Relaxed crystal structures

AuZnGa (F-43m), relaxed in r2SCAN:
{"group": "F-43m", "cell": {"a": 6.039}, "sites": [["Au", "4a", 0, 0, 0], ["Zn", "4c", 0.25, 0.25, 0.25], ["Ga", "4d", 0.75, 0.75, 0.75]]}

MgAuZn (Cmcm), relaxed in r2SCAN:
{"group": "Cmcm", "cell": {"a": 4.246, "b": 9.502, "c": 5.208}, "sites": [["Mg", "4c", 0, 0.2891, 0.25], ["Au", "4c", 0, 0.5953, 0.25], ["Zn", "4a", 0, 0, 0]]}

MgAuZn (Pnma), relaxed in r2SCAN:
{"group": "Pnma", "cell": {"a": 6.413, "b": 4.091, "c": 8.056}, "sites": [["Mg", "4c", 0.0434, 0.25, 0.6749], ["Zn", "4c", 0.1472, 0.25, 0.0508], ["Au", "4c", 0.7509, 0.25, 0.1366]]}

AuGeTe (Pmn21), relaxed in r2SCAN:
{"group": "Pmn2_1", "cell": {"a": 4.178, "b": 8.69, "c": 4.421}, "sites": [["Au", "2a", 0, 0.1814, 0], ["Ge", "2a", 0, 0.8943, 0.2026], ["Te", "2a", 0, 0.67, 0.7844]]}

AuGeTe (P213), relaxed in r2SCAN:
{"group": "P2_13", "cell": {"a": 6.559}, "sites": [["Au", "4a", 0.9781, 0.9781, 0.9781], ["Ge", "4a", 0.3851, 0.3851, 0.3851], ["Te", "4a", 0.6247, 0.6247, 0.6247]]}

BaAuZn (P63/mmc), relaxed in r2SCAN:
{"group": "P6_3/mmc", "cell": {"a": 4.631, "c": 9.002}, "sites": [["Ba", "2a", 0, 0, 0], ["Au", "2c", "1/3", "2/3", 0.25], ["Zn", "2d", "1/3", "2/3", 0.75]]}

CaMgAu (Pnma), relaxed in r2SCAN:
{"group": "Pnma", "cell": {"a": 7.419, "b": 4.383, "c": 8.677}, "sites": [["Ca", "4c", 0.0347, 0.25, 0.1748], ["Mg", "4c", 0.1374, 0.25, 0.5613], ["Au", "4c", 0.2662, 0.25, 0.8737]]}

NaMgAu (Pnma), relaxed in r2SCAN:
{"group": "Pnma", "cell": {"a": 7.528, "b": 4.345, "c": 8.174}, "sites": [["Na", "4c", 0.0216, 0.25, 0.166], ["Mg", "4c", 0.1427, 0.25, 0.5675], ["Au", "4c", 0.2839, 0.25, 0.8766]]}
